Relaxed point defects in Na3NbS4 (P-421c)

Each is one defect in a periodic cell, named by the atoms that it adds and removes. Nearby atoms may have rearranged, and its site needn't be the most stable one. Unless it was free, the lattice is the bulk crystal's, which may come from another functional.

Na in place of one S atom (Na19Nb6S23, charge +3), relaxed in r2SCAN+rVV10:
48
Lattice="-7.0222 7.0222 0 -7.0222 0 -7.2962 -7.0222 -7.0222 7.2962" pbc="T T T"
S -8.247 1.057 -5.277
S -12.428 5.857 -4.937
Na -14.192 3.402 -4.313
Na -7.387 3.522 -4
Nb -6.895 0.066 -3.784
Na -10.907 3.575 -3.566
Nb -14.146 -0.032 -3.518
Na -3.485 -0.033 -3.051
Na -10.684 0.109 -3.097
S -5.689 1.737 -2.825
S -12.994 1.576 -2.37
S -8.174 -1.447 -2.335
S -8.239 5.569 -2.32
S -15.343 -1.401 -2.09
S -9.437 2.058 -1.474
S -16.669 2.223 -1.329
S -11.758 5.093 -1.198
S -11.794 -1.859 -1.109
Nb -9.687 -2.589 -0.909
Na -14.366 -3.569 -0.613
Na -7.092 3.368 -0.623
Na -13.86 3.352 -0.487
Nb -10.552 3.49 -0.061
Na -6.954 6.669 -0.084
Na -13.671 0.027 0.073
Nb -3.722 3.368 0.119
Na -16.9 -0.446 0.195
Na -6.891 -0.125 0.262
Na -3.474 -0.088 0.589
Na -10.572 0.041 0.827
S -12.052 2.282 1.232
Na -10.954 -4.604 1.313
S -9.046 -2.379 1.252
S -5.248 2.118 1.28
S -9.059 4.567 1.293
S -16.238 -2.684 1.513
S -15.582 1.037 2.187
S -8.629 1.039 2.435
S -12.541 -1.339 2.497
S -5.607 -1.271 2.569
Na -7.122 -3.62 3.047
Na -10.844 3.468 3.404
Nb -14.1 -0.046 3.631
Na -10.522 -3.068 4.127
Na -10.683 0.111 4.277
S -13.043 1.526 4.945
S -9.602 -5.017 5.984
S -11.825 -1.979 6.243

Na in place of one S atom (Na19Nb6S23, charge +2, atomic moments summing to 0.7 μB), relaxed in r2SCAN+rVV10:
48
Lattice="-7.0222 7.0222 0 -7.0222 0 -7.2962 -7.0222 -7.0222 7.2962" pbc="T T T"
S -8.362 1.012 -5.18
S -12.422 5.821 -4.893
Na -14.182 3.445 -4.278
Na -7.382 3.49 -4.013
Nb -6.919 0.027 -3.725
Nb -14.129 -0.019 -3.556
Na -10.885 3.586 -3.592
Na -10.627 0.098 -3.134
Na -3.523 -0.009 -3.049
S -5.709 1.755 -2.772
S -12.974 1.58 -2.394
S -8.167 -1.449 -2.288
S -8.256 5.559 -2.302
S -15.337 -1.394 -2.14
S -9.444 2.046 -1.45
S -16.662 2.16 -1.303
S -11.741 5.084 -1.189
S -11.818 -1.82 -1.116
Nb -9.716 -2.618 -0.921
Na -14.331 -3.538 -0.64
Na -7.074 3.337 -0.644
Na -13.883 3.365 -0.491
Nb -10.556 3.478 -0.045
Na -6.974 6.659 -0.004
Na -13.675 0.044 0.056
Nb -3.707 3.384 0.105
Na -16.917 -0.414 0.172
Na -6.936 -0.144 0.183
Na -3.471 -0.076 0.582
Na -10.552 0.01 0.809
S -12.059 2.267 1.243
Na -10.898 -4.589 1.332
S -9.026 -2.401 1.273
S -5.233 2.138 1.27
S -9.059 4.553 1.301
S -16.2 -2.66 1.471
S -15.589 1.017 2.2
S -8.604 1.068 2.399
S -12.555 -1.336 2.509
S -5.588 -1.253 2.531
Na -7.15 -3.599 3.025
Na -3.819 -3.549 3.427
Nb -14.113 -0.056 3.649
Na -10.549 -3.081 4.097
Na -10.665 0.139 4.258
S -13.056 1.528 4.943
S -9.577 -4.998 5.972
S -11.814 -1.959 6.234

Na in place of one Nb atom (Na19Nb5S24, charge -3, atomic moments summing to 0.6 μB), loosely relaxed in r2SCAN+rVV10:
48
Lattice="-7.0222 7.0222 0 -7.0222 0 -7.2962 -7.0222 -7.0222 7.2962" pbc="T T T"
Nb -10.641 3.652 -7.224
Na -6.87 -0.032 -6.836
S -12.128 5.526 -5.053
S -8.711 1.365 -4.923
Na -13.923 3.612 -4.149
Na -10.487 3.511 -3.791
Na -7.035 -0.3 -3.688
Na -17.251 3.606 -3.541
Na -3.721 0.011 -3.153
Na -10.336 -0.02 -3.073
S -5.886 1.772 -2.49
S -8.243 5.519 -2.353
S -12.862 1.493 -2.342
S -8.423 -1.845 -2.083
S -9.413 2.057 -1.253
S -11.817 -1.972 -1.208
S -16.46 1.848 -1.214
S -11.674 5.079 -1.218
Na -6.998 3.573 -0.672
Na -14.122 -3.622 -0.589
Na -14.05 3.469 -0.556
Na -6.957 0.042 -0.4
Nb -10.506 -3.48 -0.049
Na -14.072 -0.18 -0.007
Nb -10.501 3.583 0.052
Na -10.448 -0.022 0.535
Na -3.435 0.104 0.635
Na -17.55 -0.002 0.655
S -15.881 -2.279 1.103
S -5.162 2.264 1.119
S -12.059 -4.655 1.193
S -8.953 4.72 1.308
S -11.974 2.402 1.363
S -9.165 -2.449 1.498
S -5.49 -1.137 2.321
S -12.53 -1.121 2.404
S -15.517 1.145 2.353
S -8.525 1.181 2.351
Na -14.129 -3.554 2.959
Na -6.996 -3.508 3.09
Nb -6.98 0.029 3.602
Na -10.865 -3.553 3.673
Nb -14.076 -0.008 3.69
Na -10.517 0.031 4.203
S -8.113 -1.498 4.861
S -12.952 1.521 4.972
S -9.59 -4.892 5.964
S -11.654 -1.872 5.958

Nb in place of one S atom (Na18Nb7S23, charge +3), loosely relaxed in r2SCAN+rVV10:
48
Lattice="-7.0222 7.0222 0 -7.0222 0 -7.2962 -7.0222 -7.0222 7.2962" pbc="T T T"
S -8.01 1.317 -5.645
S -12.324 6.094 -5.442
Na -14.106 3.541 -4.253
Nb -6.788 0.195 -3.983
Na -10.509 -3.377 -3.675
Na -10.666 3.4 -3.551
Nb -14.047 0.103 -3.515
Na -3.386 -0.059 -3.147
Na -10.62 -0.111 -2.74
S -7.908 -1.236 -2.526
S -8.264 5.326 -2.532
S -12.919 1.678 -2.3
S -15.259 -1.331 -2.168
S -9.436 1.954 -1.291
S -16.545 2.09 -1.25
S -11.678 5.078 -1.287
S -11.924 -2.008 -1.012
Na -7.051 3.194 -0.807
Na -14.48 -3.439 -0.697
Na -14.148 3.596 -0.625
Na -7.444 6.147 -0.116
Nb -3.742 3.375 0.044
Nb -10.569 3.52 -0.007
Nb -10.66 -3.521 0.113
Na -16.887 -0.344 0.108
Na -13.603 0.239 0.197
Na -7.063 -0.167 0.256
Na -3.647 -0.042 0.664
Na -10.445 0.027 0.76
Nb -12.664 -5.669 1.077
S -5.314 2.219 1.238
S -9.089 4.646 1.35
S -16.271 -2.577 1.418
S -9.142 -2.428 1.43
S -12.06 2.43 1.351
S -8.527 1.158 2.421
S -5.479 -1.111 2.58
S -15.341 1.213 2.624
S -12.411 -0.892 2.654
Na -14.037 -3.099 2.84
Na -7.013 -3.341 2.981
S -12.3 -5.043 3.562
Na -10.256 -3.217 3.908
Nb -14 0.026 4.014
Na -10.472 0.152 4.277
S -5.977 -5.816 5.909
S -9.645 -5.13 6.02
S -11.808 -2.139 5.99

Nb in place of one S atom (Na18Nb7S23, charge -1), loosely relaxed in r2SCAN+rVV10:
48
Lattice="-7.0222 7.0222 0 -7.0222 0 -7.2962 -7.0222 -7.0222 7.2962" pbc="T T T"
S -7.888 1.379 -5.586
S -12.276 6.089 -5.007
Na -14.17 3.551 -4.289
Nb -7.023 0.08 -3.715
Na -10.796 3.639 -3.679
Nb -14.053 0.005 -3.614
Na -10.696 -3.407 -3.324
Na -3.366 0.043 -3.056
S -5.627 1.875 -2.834
Na -10.703 -0.145 -2.681
S -8.231 -1.54 -2.426
S -12.984 1.606 -2.362
S -8.168 5.62 -2.405
S -15.216 -1.434 -2.275
S -9.43 2.095 -1.529
S -16.639 1.963 -1.249
S -11.744 5.142 -1.228
S -11.873 -2.103 -0.934
Na -7.046 3.43 -0.749
Na -14.328 3.421 -0.593
Na -14.177 -3.634 -0.494
Nb -10.525 3.55 -0.084
Na -13.783 -0.097 -0.006
Nb -3.619 3.481 -0.014
Na -6.927 -0.301 0.094
Nb -10.754 -3.762 0.315
Na -17.237 -0.166 0.347
Na -3.34 0.03 0.618
Na -10.44 -0.16 0.674
S -5.149 2.271 1.218
S -11.946 2.356 1.247
S -8.946 4.649 1.17
S -16.177 -2.46 1.348
S -9.111 -2.53 1.455
Nb -12.489 -5.497 2.036
S -15.454 1.103 2.147
S -8.477 1.063 2.253
S -12.43 -1.142 2.427
S -5.415 -1.188 2.543
Na -7.078 -3.494 3.057
Na -14.229 -3.179 3.098
Nb -13.992 0.087 3.564
Na -10.528 -3.256 3.774
Na -10.549 0.099 4.228
S -12.941 1.652 4.868
S -9.476 -4.944 5.914
S -11.723 -1.954 6.019
Na -13.784 -0.241 6.941

Nb in place of one S atom (Na18Nb7S23, charge -3), loosely relaxed in r2SCAN+rVV10:
48
Lattice="-7.0222 7.0222 0 -7.0222 0 -7.2962 -7.0222 -7.0222 7.2962" pbc="T T T"
S -12.3 6.102 -5.268
S -9.205 1.355 -4.873
Nb -7.096 0.477 -4.258
Na -14.003 3.769 -4.294
Nb -14.034 0.027 -3.616
Na -10.641 3.308 -3.554
Na -10.534 -3.451 -3.28
Na -3.455 -0.141 -3.081
Na -10.434 -0.119 -2.872
S -5.569 1.838 -2.896
S -7.864 -1.243 -2.527
S -12.884 1.612 -2.404
S -8.117 5.553 -2.366
S -15.129 -1.425 -2.229
S -11.615 4.976 -1.309
S -16.622 1.92 -1.208
S -9.296 1.953 -1.176
S -11.786 -2.079 -1.011
Na -6.975 3.574 -0.776
Na -14.414 3.633 -0.728
Na -14.097 -3.622 -0.419
Na -7.016 0.103 -0.178
Na -13.739 0.001 -0.024
Nb -3.558 3.378 0.064
Nb -10.521 3.47 0.053
Na -17.196 -0.236 0.252
Nb -10.852 -3.779 0.381
Na -3.6 -0.078 0.632
Na -10.399 -0.2 0.669
S -5.344 2.315 1.097
S -16.115 -2.432 1.324
S -12.079 2.289 1.253
S -9.066 4.658 1.372
S -9.131 -2.556 1.541
Nb -12.177 -5.438 1.951
S -15.546 1.059 2.224
S -12.462 -1.161 2.393
S -5.506 -1.174 2.428
S -8.546 1.122 2.384
Na -7.011 -3.505 2.996
Na -14.208 -3.294 3.023
Nb -14.011 0.047 3.566
Na -10.328 -3.445 3.849
Na -10.525 0.037 4.227
S -12.929 1.611 4.846
S -11.544 -2.093 5.957
S -9.395 -5.131 6.065
Na -14.081 0.06 7.018

Nb in place of one S atom (Na18Nb7S23, charge -2, atomic moments summing to 0.7 μB), loosely relaxed in r2SCAN+rVV10:
48
Lattice="-7.0222 7.0222 0 -7.0222 0 -7.2962 -7.0222 -7.0222 7.2962" pbc="T T T"
S -12.396 6.185 -5.393
S -9.189 1.292 -4.83
Na -14.022 3.695 -4.275
Nb -7.125 0.43 -4.145
Nb -14.041 0.022 -3.602
Na -10.635 3.242 -3.533
Na -10.59 -3.534 -3.391
Na -3.462 -0.135 -3.104
S -5.591 1.903 -2.943
Na -10.441 -0.189 -2.834
S -7.798 -1.298 -2.493
S -12.865 1.598 -2.409
S -8.133 5.548 -2.348
S -15.116 -1.438 -2.202
S -11.586 4.963 -1.314
S -16.538 1.949 -1.242
S -9.282 1.946 -1.165
S -11.725 -2.051 -1.064
Na -6.985 3.609 -0.766
Na -14.308 3.624 -0.672
Na -14.081 -3.527 -0.472
Na -7.067 0.1 -0.107
Na -13.705 0.086 -0.027
Nb -3.593 3.383 0.023
Nb -10.501 3.467 0.054
Na -17.152 -0.224 0.216
Nb -10.764 -3.747 0.311
Na -3.621 -0.078 0.63
Na -10.419 -0.187 0.706
S -5.355 2.311 1.069
S -12.06 2.308 1.278
S -16.213 -2.46 1.368
S -9.057 4.663 1.367
S -9.095 -2.521 1.517
Nb -12.108 -5.401 1.937
S -15.547 1.05 2.252
S -12.517 -1.183 2.377
S -5.538 -1.174 2.414
S -8.569 1.12 2.419
Na -7.017 -3.523 3.007
Na -14.278 -3.304 3.012
Nb -14.018 0.032 3.598
Na -10.248 -3.449 3.84
Na -10.53 0.016 4.237
S -12.928 1.599 4.876
S -11.532 -2.086 5.913
S -9.383 -5.125 6.063
Na -7.202 -6.882 7.066

Nb in place of one Na atom (Na17Nb7S24, charge +4), loosely relaxed in r2SCAN+rVV10:
48
Lattice="-7.0222 7.0222 0 -7.0222 0 -7.2962 -7.0222 -7.0222 7.2962" pbc="T T T"
S -11.996 2.356 -5.923
S -8.433 1.434 -4.978
S -12.535 6.036 -4.892
Na -14.116 3.584 -4.157
Nb -14.058 0.046 -3.634
Nb -6.984 0.181 -3.625
Na -10.759 3.393 -3.431
Na -3.492 -0.092 -3.064
Na -10.618 0.08 -3.01
S -5.977 2.121 -2.734
S -7.998 4.918 -2.74
S -8.09 -1.226 -2.26
S -12.951 1.6 -2.349
S -11.615 -1.929 -1.346
S -11.645 5.078 -1.265
S -16.54 2.028 -1.216
S -9.408 2.055 -1.238
Na -14.027 -3.573 -0.938
Na -14.016 3.526 -0.539
Na -7.036 3.43 -0.35
Na -13.983 0.056 -0.148
Nb -10.583 -3.415 0.011
Nb -3.449 3.368 0.042
Na -7.13 6.883 0.047
Nb -10.522 3.565 0.067
Na -7.071 -0.078 0.223
Na -10.46 0.08 0.547
Na -17.546 -0.015 0.559
Na -3.606 -0.046 0.645
S -12.347 -4.507 1.23
S -15.72 -2.584 1.241
S -9.073 -2.364 1.34
S -8.97 4.788 1.294
S -12.014 2.357 1.359
S -12.605 -1.472 2.254
S -5.515 -1.108 2.396
S -15.561 0.971 2.355
S -8.54 1.188 2.364
Nb -14.027 -3.533 2.742
Na -6.973 -3.495 2.945
Na -3.509 -3.466 3.599
Nb -14.058 -0.201 3.578
Na -10.313 -3.408 3.8
Na -10.445 0.03 4.234
S -8.17 -1.5 4.952
S -12.966 1.155 5.009
S -9.482 -5.2 5.978
S -11.567 -2.066 6.153

Nb in place of one Na atom (Na17Nb7S24, charge +3, atomic moments summing to 0.8 μB), loosely relaxed in r2SCAN+rVV10:
48
Lattice="-7.0222 7.0222 0 -7.0222 0 -7.2962 -7.0222 -7.0222 7.2962" pbc="T T T"
Nb -10.453 3.41 -7.243
S -11.981 2.394 -5.902
S -8.461 1.452 -4.997
S -12.513 6.044 -4.899
Na -14.079 3.616 -4.161
Nb -6.962 0.244 -3.665
Nb -14.054 0.036 -3.638
Na -10.679 3.413 -3.445
Na -3.483 -0.082 -3.053
Na -10.589 0.073 -3.016
S -5.985 2.129 -2.661
S -7.997 4.899 -2.674
S -8.061 -1.183 -2.294
S -12.947 1.575 -2.334
S -11.634 -1.938 -1.341
S -11.646 5.065 -1.26
S -16.547 2.034 -1.247
S -9.42 2.034 -1.206
Na -14.028 -3.596 -0.906
Na -14.042 3.523 -0.567
Na -7.013 3.455 -0.362
Na -14.016 0.005 -0.115
Nb -10.597 -3.432 0.012
Na -7.104 6.89 0.033
Nb -10.526 3.559 0.079
Na -7.083 -0.064 0.185
Na -17.56 0.004 0.577
Na -3.593 -0.018 0.638
Na -10.492 0.056 0.576
S -12.302 -4.573 1.235
S -15.735 -2.507 1.247
S -9.063 -2.376 1.32
S -8.982 4.779 1.313
S -12.02 2.36 1.37
S -12.565 -1.491 2.257
S -15.574 0.964 2.339
S -5.516 -1.11 2.379
S -8.535 1.187 2.367
Nb -14.025 -3.539 2.74
Na -7.01 -3.54 2.957
Nb -14.084 -0.267 3.543
Na -3.513 -3.449 3.616
Na -10.394 -3.426 3.78
Na -10.47 0.011 4.231
S -8.165 -1.518 4.929
S -13.007 1.125 4.964
S -9.475 -5.168 5.984
S -11.542 -2.028 6.146

One Na vacancy (Na47Nb16S64, charge -1), relaxed in r2SCAN+rVV10:
127
Lattice="0 0 -14.5924 0 14.0444 -7.2962 14.0444 0 -7.2962" pbc="T T T"
Na 14.029 10.515 -26.086
Nb 14.026 6.996 -25.509
Na 10.551 14.034 -24.953
S 12.916 12.53 -24.205
S 11.654 8.985 -23.162
S 9.392 12.032 -23.194
Na 7.012 10.526 -22.494
Na 14.042 10.509 -22.446
Na 14.024 6.859 -21.862
Nb 10.519 10.519 -21.891
Na 6.912 14.039 -21.903
Na 14.035 14.038 -21.881
Na 3.233 14.034 -21.365
Na 10.538 7.03 -21.26
Na 10.518 14.038 -21.308
S 12.078 4.629 -20.618
S 8.99 9.405 -20.597
S 12.04 11.649 -20.604
S 5.019 11.665 -20.635
S 8.547 5.894 -19.522
S 5.492 8.153 -19.521
S 12.53 8.156 -19.519
S 8.529 12.925 -19.549
S 12.503 1.177 -19.44
S 1.541 12.861 -19.438
Na 7.031 3.494 -18.851
Na 7.009 10.545 -18.858
Na 10.571 3.478 -18.256
Na 3.485 10.561 -18.252
Nb 7.019 7.022 -18.239
Na 10.564 10.558 -18.211
Nb 0 14.042 -18.219
Na 10.523 14.042 -17.664
Na 3.489 7.007 -17.614
Na 10.551 7.034 -17.624
S 8.146 1.514 -16.959
S 5.889 5.494 -16.955
S 8.154 8.546 -16.957
S 5.897 12.524 -16.957
S 12.867 12.507 -17.023
S 12.935 5.53 -16.919
S 1.107 8.512 -16.91
S 4.629 1.965 -15.855
S 11.648 1.995 -15.862
S 9.402 5.037 -15.883
S 4.639 8.994 -15.876
S 2.391 12.036 -15.858
S 9.401 12.075 -15.861
S 2.37 5.01 -15.844
S 11.668 9.034 -15.847
Na 7.021 3.502 -15.203
Na 14.041 3.527 -15.175
Na 7.014 10.533 -15.205
Na -0.001 3.209 -15.094
Na 14.04 10.847 -15.093
Nb 3.547 3.521 -14.557
Nb 10.516 3.515 -14.577
Na 7.016 7.015 -14.582
Nb 3.524 10.52 -14.572
Nb 10.491 10.525 -14.562
Na 3.506 7.016 -13.996
Na 10.533 7.025 -13.997
Na 3.513 14.041 -14.01
S 8.984 2.384 -13.301
S 12.031 4.641 -13.277
S 5.101 4.676 -13.325
S 2.011 9.4 -13.264
S 8.937 9.369 -13.332
S 5.056 11.658 -13.303
S 2.069 2.456 -13.18
S 11.967 11.595 -13.187
S 5.465 1.116 -12.251
S 12.526 1.124 -12.263
S 1.509 12.917 -12.266
S 8.577 12.923 -12.253
S 1.552 5.922 -12.198
S 8.548 5.889 -12.225
S 12.487 8.127 -12.192
S 5.494 8.154 -12.224
Na 7.008 3.498 -11.553
Na 0.014 3.531 -11.49
Na 14.035 3.489 -11.533
Na 7.03 10.539 -11.547
Na 0.003 10.558 -11.517
Nb 7.003 0.009 -10.964
Nb 14.042 0 -10.956
Na 10.499 3.533 -10.956
Na 3.549 10.512 -10.958
Nb 7.038 14.03 -10.968
Na 3.549 3.551 -10.921
Nb 7.019 7.019 -10.943
Nb 0.017 7.052 -10.92
Na 10.488 10.486 -10.923
Na 3.491 0.005 -10.359
Na 3.497 7.045 -10.338
Na 10.546 7 -10.331
S 8.13 1.538 -9.676
S 5.89 5.492 -9.66
S 8.15 8.543 -9.656
S 5.907 12.501 -9.684
S 1.133 1.508 -9.615
S 12.925 5.448 -9.64
S 1.117 8.594 -9.634
S 11.581 2.068 -8.694
S 2.461 11.975 -8.705
S 4.648 2.005 -8.6
S 2.386 5.057 -8.577
S 9.366 5.107 -8.55
S 4.674 8.934 -8.557
Na 7.028 3.514 -7.89
Na 7.135 0.002 -7.306
Nb 3.52 3.523 -7.304
Nb 10.516 3.549 -7.322
Na 7.01 7.017 -7.291
Na 0.013 7.182 -7.269
Nb 3.525 10.495 -7.33
Na 10.807 0.007 -6.775
Na 3.503 7.018 -6.671
S 1.998 2.393 -6.02
S 9.025 2.377 -6.033
S 5.048 4.638 -6.005
S 1.965 9.423 -6.025
S 5.514 1.116 -4.96
S 1.518 5.896 -4.921
Na 3.483 3.487 -3.625
Na 3.519 -0.001 -3.085
S 1.176 1.541 -2.44
